Relaxed structures from a DFT study of interstitial H near the interface of amorphous Al2O3 on amorphous In3GaZn2O8

They can include metastable forms and reference structures, such as a clean host or a free molecule. Learned potentials proposed many of the starting structures, and made any amorphous part.

A periodic cell (Al104Ga20HIn60O316Zn40, charge -1), relaxed in HSE06:
541
Lattice="11 11 0 -11 11 0 0 0 26.1985" pbc="T T T"
O -3.458 9.466 0.244
O 7.542 9.463 0.237
O 0.333 10.063 0.203
O 0.328 21.053 0.202
In -2.756 3.519 0.397
In -2.752 14.525 0.387
O -5.465 7.184 0.618
O 5.536 7.185 0.612
In 2.587 3.746 0.661
In 2.582 14.746 0.654
Zn -4.063 11.229 0.797
Zn 6.93 11.221 0.799
Zn -7.395 11.331 0.772
Zn 3.598 11.335 0.764
O -1.75 5.159 1.03
Ga -5.256 5.3 1.047
O -1.756 16.167 1.024
Ga -5.255 16.302 1.042
In 3.466 7.464 1.092
O 1.313 7.711 1.132
In -1.612 9.09 1.076
O -5.004 14.194 1.134
O 5.993 14.187 1.134
In 3.464 18.46 1.093
O 1.311 18.705 1.132
In -1.616 20.082 1.072
O 3.874 5.221 1.413
In 0.106 6.007 1.416
O 3.872 16.216 1.413
In 0.103 17.002 1.412
Zn 0.059 2.405 1.614
Zn 0.06 13.398 1.61
O -1.813 2.251 1.707
O -7.728 9.664 1.746
O 3.272 9.671 1.744
O -1.814 13.257 1.701
Zn -9.666 9.705 1.948
Zn 1.335 9.714 1.95
O -7.694 13.026 1.919
O 3.3 13.027 1.916
O 1.059 3.959 2.272
O 1.054 14.961 2.266
O -1.527 7.483 2.393
O -5.131 11.127 2.423
O 5.865 11.121 2.426
O -1.533 18.483 2.396
O -2.133 10.496 2.574
O 8.862 10.488 2.575
O -10.129 11.783 2.571
O 0.869 11.785 2.579
O -4.462 5.663 2.749
Zn -2.522 5.718 2.731
O -4.467 16.667 2.748
Zn -2.526 16.72 2.728
In -5.631 13.124 2.769
In 5.363 13.118 2.769
O -7.092 7.253 3.147
O 3.915 7.262 3.145
Zn 4.137 5.168 3.42
Zn 4.128 16.164 3.422
Zn -2.12 2.697 3.542
Ga -0.67 11.072 3.516
Ga 10.332 11.074 3.499
Ga -8.645 12.526 3.478
Ga 2.354 12.53 3.481
Zn -2.119 13.7 3.535
O 0.58 6.487 3.601
In -6.746 9.422 3.586
O 0.259 9.429 3.634
In 4.263 9.435 3.578
O 0.573 17.485 3.599
O 0.256 20.429 3.633
O -3.832 12.955 3.949
O 7.164 12.951 3.95
O -1.55 4.48 4.026
O -1.553 15.484 4.021
Ga -0.787 7.721 4.104
In -3.741 10.692 4.149
Ga -0.793 18.721 4.106
O -4.864 8.921 4.19
O 6.139 8.927 4.195
In 7.263 10.694 4.159
O -6.255 14.501 4.173
O 4.745 14.498 4.171
In 0.66 4.42 4.311
Zn 2.323 7.086 4.297
O -7.474 11.327 4.287
O 3.534 11.338 4.287
In 0.654 15.419 4.307
Zn 2.313 18.082 4.296
O -0.967 1.461 4.612
In -4.562 6.893 4.584
In 6.439 6.898 4.583
O -0.956 12.475 4.614
O 2.677 5.252 4.831
O 2.669 16.248 4.833
O 1.776 2.565 4.885
O 1.775 13.568 4.891
O -2.452 7.13 4.982
O -2.455 18.133 4.988
O -8.073 8.682 5.226
O 2.94 8.691 5.226
Zn 1.184 9.477 5.395
Zn 1.175 20.479 5.398
O -2.164 10.166 5.569
O 8.82 10.163 5.598
In -4.689 13.878 5.617
In 6.308 13.881 5.614
O -4.132 4.992 5.678
O -4.135 15.991 5.676
O -0.16 8.085 5.883
O -0.164 19.084 5.884
Zn -6.665 11.492 6.042
O -4.643 11.485 5.985
Zn 4.335 11.505 6.047
O 6.354 11.491 5.998
In -2.03 4.957 6.063
In -2.033 15.962 6.059
In 3.115 3.879 6.235
O -5.863 6.904 6.238
In 3.102 14.883 6.245
O 0.122 4.857 6.28
O 5.162 6.925 6.251
O 0.118 15.851 6.279
Zn 1.167 1.581 6.533
In -1.845 12.039 6.483
In 9.153 12.038 6.49
Zn 1.151 12.593 6.536
O -6.484 13.378 6.6
O 4.513 13.391 6.61
O -2.888 13.941 6.747
O -2.897 2.937 6.752
In -2.112 8.395 6.816
In -2.116 19.395 6.834
O -9.861 10.648 6.884
O 1.143 10.656 6.872
Zn 0.374 6.57 7.071
In -7.118 8.231 7.111
In 3.897 8.249 7.111
Zn 0.369 17.567 7.068
Zn -5.148 5.461 7.306
Zn -5.136 16.466 7.31
O -0.411 2.077 7.454
O -0.417 13.062 7.487
O -1.651 6.4 7.635
O -6.669 10.251 7.574
O 4.325 10.277 7.592
O -1.655 17.404 7.631
O 2.127 2.809 7.756
O 2.121 13.808 7.773
O 1.781 7.765 7.855
O -3.833 8.699 7.912
O 1.775 18.746 7.864
O 7.178 8.725 7.959
In -4.55 10.731 7.987
In 6.449 10.741 8.004
O 4.171 4.699 8.06
O 4.155 15.7 8.074
Ga 0.927 9.47 8.23
Ga 0.928 20.456 8.239
O -2.631 11.524 8.381
O 8.366 11.552 8.408
In -6.992 13.499 8.695
In 4.004 13.505 8.706
O -0.824 9.136 8.784
In -3.2 13.783 8.849
O -0.823 20.119 8.789
O -4.189 4.815 8.906
O -5.026 12.711 8.914
O 5.957 12.7 8.937
In 7.767 13.77 8.854
O -4.176 15.816 8.912
In 0.345 3.001 9.101
In 0.358 14 9.127
Zn -2.374 5.582 9.248
O -6.624 7.978 9.193
O 4.397 8.005 9.186
Zn -2.365 16.594 9.254
O -1.589 3.828 9.722
O -1.55 14.86 9.724
Zn 2.235 7.524 9.808
In -4.454 8.094 9.812
O -9.168 9.602 9.848
O 1.839 9.623 9.834
Zn 2.226 18.501 9.827
In 6.542 8.11 9.855
In -7.016 10.043 9.859
In 3.982 10.053 9.863
O -7.704 11.976 9.898
In 4.755 5.212 10.034
O 3.32 12.009 9.973
In 4.754 16.214 10.038
O -4.899 10.118 10.118
O 6.094 10.143 10.174
In -1.722 11.102 10.183
In 9.258 11.094 10.21
O -0.1 1.268 10.278
Ga -0.9 8.076 10.345
O -0.073 12.264 10.297
O 1.733 3.833 10.366
O -2.53 7.19 10.398
O 1.77 14.789 10.414
O -2.526 18.196 10.413
Ga -0.882 19.061 10.354
O 0.473 6.937 10.622
Zn -9.435 11.442 10.63
O 0.478 17.906 10.649
Zn 1.576 11.429 10.67
O -6.463 14.254 10.694
O 4.57 14.259 10.71
O -2.983 12.719 10.833
Zn -5.035 12.618 10.88
Zn 5.929 12.631 10.933
O 7.959 12.679 10.904
O 3.166 6.352 11.017
O -5.034 6.495 11.11
O 5.971 6.482 11.127
O 3.163 17.328 11.06
O -1.199 9.528 11.526
O -1.174 20.523 11.53
Ga 2.897 2.925 11.574
Ga 2.943 13.854 11.593
In 1.322 5.398 11.847
In -1.829 2.987 11.914
In -1.827 13.994 11.941
In 1.361 16.346 11.881
O -7.248 9.526 12.02
O 3.73 9.507 12.015
Zn -3.196 6.448 12.168
O -8.923 12.413 12.249
Zn -3.176 17.441 12.176
In 4.452 7.414 12.329
In -6.535 7.47 12.297
O 2.087 12.375 12.308
O -0.19 3.993 12.453
O -0.175 14.986 12.501
O -3.07 4.578 12.645
O -5.367 12.146 12.636
O -4.765 8.475 12.74
O 6.199 8.486 12.748
O 5.36 12.19 12.7
O -2.997 15.6 12.71
O 2.839 4.284 12.789
Zn -5.39 10.298 12.828
Zn 5.513 10.291 12.805
O 2.893 15.179 12.859
O -0.949 1.425 13.318
Ga -1.106 8.991 13.321
O -0.996 12.441 13.334
Ga -1.074 19.99 13.321
O -2.306 7.585 13.521
O -2.302 18.614 13.511
Ga 0.875 1.487 13.601
Ga 0.83 12.461 13.617
In 2.463 9.445 13.663
In -8.508 9.458 13.67
O 0.601 8.419 13.75
O 0.63 19.416 13.767
O 0.79 5.723 13.993
O 3.364 7.536 14.02
O 0.839 16.705 14.016
O 3.409 18.535 14.024
H -7.099 13.235 14.134
Al -0.068 4.238 14.177
Ga 5.919 13.017 14.213
Ga -5.399 13.141 14.202
Al -0.028 15.219 14.23
Al -3.494 4.219 14.316
O 5.676 14.859 14.272
O -5.357 15.064 14.276
Al -3.593 15.207 14.319
Zn 3.685 4.057 14.432
O 7.724 13.414 14.442
Zn 3.842 15.442 14.415
O -3.423 13.434 14.482
In -3.885 8.467 14.631
In 7.12 8.49 14.612
O -9.607 10.994 14.551
O 1.364 10.969 14.555
O -4.686 10.369 14.743
O 6.37 10.447 14.681
O 0.966 2.929 14.753
O -1.603 9.962 14.833
O 9.434 9.956 14.841
O 0.988 13.89 14.759
Al 0.719 7.121 14.963
Al 0.741 18.114 14.974
O -1.567 4.486 15.095
In -1.943 12.139 15.207
In 9.162 12.093 15.215
O -1.432 15.428 15.299
O -3.732 5.704 15.386
O -3.662 16.675 15.43
O -7.952 9.381 15.747
O 3.056 9.376 15.741
O -0.818 7.283 15.878
Al -7.368 7.633 15.873
Al 3.615 7.608 15.862
O 5.616 7.652 15.937
O 5.278 12.561 15.941
O 4.048 16.77 15.924
O -0.798 18.276 15.892
O 4.007 5.773 15.962
Al -2.04 5.99 15.984
O -5.393 7.672 15.986
Al -2.005 16.971 16.05
O -5.664 12.586 16.072
O 1.883 6.891 16.23
O 1.92 17.873 16.229
Al -1.258 8.997 16.314
Al -9.179 10.548 16.264
Al 1.817 10.529 16.26
Al 6.169 11.048 16.301
Al -4.827 11.061 16.323
O 3.045 14.525 16.289
Al -1.246 19.983 16.323
O 2.999 3.526 16.368
Al 5.734 5.812 16.363
Al -5.244 5.86 16.429
Al 1.222 2.663 16.53
Al 1.237 13.633 16.526
O -2.93 8.459 16.649
O 8.067 8.483 16.634
O -0.614 2.086 16.683
Al 2.399 5.224 16.724
O -0.595 13.057 16.684
Al 2.398 16.19 16.717
O -3.138 11.378 16.821
O 7.845 11.414 16.793
O 0.283 9.735 16.936
O 2.083 12.138 16.879
O -8.968 12.153 16.91
O 0.286 20.744 16.937
Al -6.45 13.856 17.026
Al 4.564 13.86 16.962
O 0.636 4.332 17.063
O 0.701 15.325 17.05
O 5.739 15.186 17.244
Al -1.218 14.624 17.286
O -5.283 15.186 17.265
Al -1.223 3.611 17.383
O 5.499 9.838 17.392
O -5.497 9.852 17.436
Al 6.516 8.249 17.49
Al -4.476 8.285 17.515
O -2.116 5.191 17.567
O -2.087 16.216 17.654
O -2.952 13.924 17.782
O 8.04 13.909 17.827
O -7.166 7.765 17.88
O 3.836 7.766 17.88
O -4.393 6.414 17.995
O -4.396 17.41 17.968
Al -3.736 4.477 18.132
Al -3.744 15.484 18.119
O -8.415 10.281 18.241
O 2.584 10.273 18.239
Al -6.927 9.419 18.349
Al 4.078 9.417 18.334
Al -3.089 12.276 18.337
Al 7.915 12.253 18.342
O 2.52 5.333 18.48
O 4.215 13.036 18.458
O -6.838 13.06 18.522
O 2.557 16.316 18.468
Al 0.82 9.641 18.671
Al 2.552 12.143 18.708
Al -8.483 12.151 18.744
Al 0.83 20.648 18.673
O 1.409 2.599 18.829
O 1.441 13.58 18.792
Al 2.687 6.992 18.965
Al 2.684 17.98 18.958
Al 1.077 4.401 19.081
O -0.78 14.523 19.131
Al 1.087 15.386 19.055
O -0.817 3.522 19.189
O 1.305 8.028 19.18
O 6.791 8.554 19.247
O 6.468 11.632 19.162
O -4.538 11.664 19.177
O 1.312 19.03 19.168
O -4.2 8.561 19.27
O -0.869 9.123 19.274
O -0.859 20.126 19.268
O -1.688 11.931 19.369
O 9.32 11.917 19.369
O 0.049 16.79 19.447
O 0.017 5.787 19.462
Al -0.122 12.883 19.504
Al -0.13 1.887 19.552
O -10.23 11.235 19.568
O 0.759 11.225 19.555
Al -3.808 6.836 19.712
Al -3.809 17.825 19.691
O -3.52 4.77 19.889
Al -0.361 7.472 19.917
O -3.536 15.766 19.879
Al -1.575 16.068 19.879
Al -0.357 18.468 19.903
Al -1.585 5.071 19.955
Al -5.949 12.578 19.999
Al 5.072 12.574 19.972
O -2.093 17.837 20.017
O -2.099 6.839 20.052
O -6.491 9.399 20.146
O 4.512 9.4 20.136
Al -4.644 10.041 20.278
Al 6.361 10.022 20.275
Al -1.537 10.398 20.252
Al 9.47 10.386 20.258
O -7.691 11.91 20.448
O 3.339 11.918 20.405
O 3.409 6.818 20.563
O 3.411 17.815 20.556
O 1.808 4.35 20.919
O -5.09 6.425 20.892
O 5.911 6.429 20.884
O 1.822 15.335 20.897
O -5.117 13.872 20.992
O 5.893 13.871 20.976
O -3.049 10.248 21.057
O 7.956 10.235 21.052
O 0.422 1.928 21.29
Al -6.195 7.808 21.294
Al 4.806 7.808 21.291
O 0.427 12.93 21.255
Al -4.878 15.673 21.32
Al 6.117 15.671 21.331
Al 0.928 11.218 21.446
O -5.453 11.403 21.392
O 5.558 11.405 21.381
Al -7.234 10.503 21.491
Al 3.774 10.518 21.472
Al -10.057 11.215 21.463
O -1.184 4.66 21.634
O 0.126 7.461 21.631
O -8.949 9.838 21.557
O 2.058 9.859 21.552
O -1.191 15.665 21.587
Al 2.918 16.522 21.637
O 0.118 18.464 21.619
Al 2.918 5.531 21.653
O -0.614 10.437 21.734
O 10.393 10.439 21.738
O -4.862 8.83 21.973
O 6.139 8.832 21.963
Al 1.349 3.127 22.096
Al 1.347 14.123 22.076
O 4.332 4.607 22.226
O 4.335 15.604 22.221
Al -4.509 12.715 22.309
Al 6.49 12.714 22.303
Al 1.675 8.184 22.388
Al 1.669 19.171 22.384
Al 0.084 5.781 22.518
Al 0.071 16.776 22.481
O -7.403 8.29 22.587
O 3.598 8.298 22.583
Al -3.471 9.612 22.641
Al 7.53 9.609 22.64
O -2.851 13.321 22.69
O 8.147 13.32 22.697
O -3.845 4.875 22.844
O 1.856 6.335 22.811
O -3.843 15.875 22.834
O 1.846 17.322 22.788
Al -2.197 4.133 22.987
O -8.269 13.44 23.027
O 2.729 13.441 23.014
Al -2.188 15.14 22.96
O 0.608 4.071 23.342
O -7.046 10.934 23.296
O 3.958 10.944 23.282
O 0.592 15.063 23.317
Al -0.582 10.017 23.422
O -10.005 11.428 23.439
O 0.986 11.441 23.428
Al -0.58 21.01 23.425
O -2.057 8.924 23.459
Al -6.88 14.418 23.52
Al 4.118 14.416 23.516
O -2.056 19.92 23.457
O -3.996 11.107 23.559
O 7.006 11.106 23.556
O -5.44 13.399 23.695
O 5.559 13.399 23.689
O -1.235 16.902 23.724
O -1.227 5.909 23.753
O 0.713 8.83 23.859
Al -8.375 11.876 23.884
Al 2.621 11.875 23.868
O 0.708 19.815 23.857
O -6.033 6.452 24.107
O 4.971 6.457 24.099
Al -4.486 5.779 24.244
Al -6.897 7.919 24.213
Al 4.102 7.922 24.209
Al -4.485 16.776 24.233
Al -5.611 10.815 24.335
Al 5.388 10.817 24.328
Al -2.468 12.534 24.252
Al 8.526 12.523 24.256
Al -1.796 7.404 24.402
Al -1.793 18.394 24.392
O -1.676 3.372 24.607
O -1.195 11.333 24.559
O 9.806 11.328 24.56
O -1.676 14.377 24.595
O -3.487 7.137 24.834
O -5.658 9.114 24.816
O 5.345 9.116 24.806
O -3.485 18.133 24.827
Al 0.061 3.827 24.972
Al 0.062 14.826 24.955
O 2.78 8.057 25.347
Al 0.511 11.593 25.344
O -7.008 14.39 25.306
O 3.991 14.388 25.301
O 2.777 19.049 25.347
Al 0.51 0.589 25.352
O 2.33 11.608 25.542
O -4.417 4.642 25.598
Al 0.979 8.414 25.617
O -8.671 11.608 25.558
O -3.556 12.797 25.642
O 7.441 12.793 25.643
Al -5.334 13.578 25.591
Al 5.664 13.574 25.59
O -4.42 15.642 25.59
Al 0.976 19.403 25.616
O -0.78 7.786 25.782
Al -4.497 8.223 25.817
Al 6.504 8.22 25.806
O -5.827 11.761 25.827
O 5.171 11.759 25.822
O 0.431 13.309 25.848
O -0.782 18.771 25.778
O 0.428 2.305 25.853
O 1.011 4.917 25.983
O 1.009 15.917 25.97
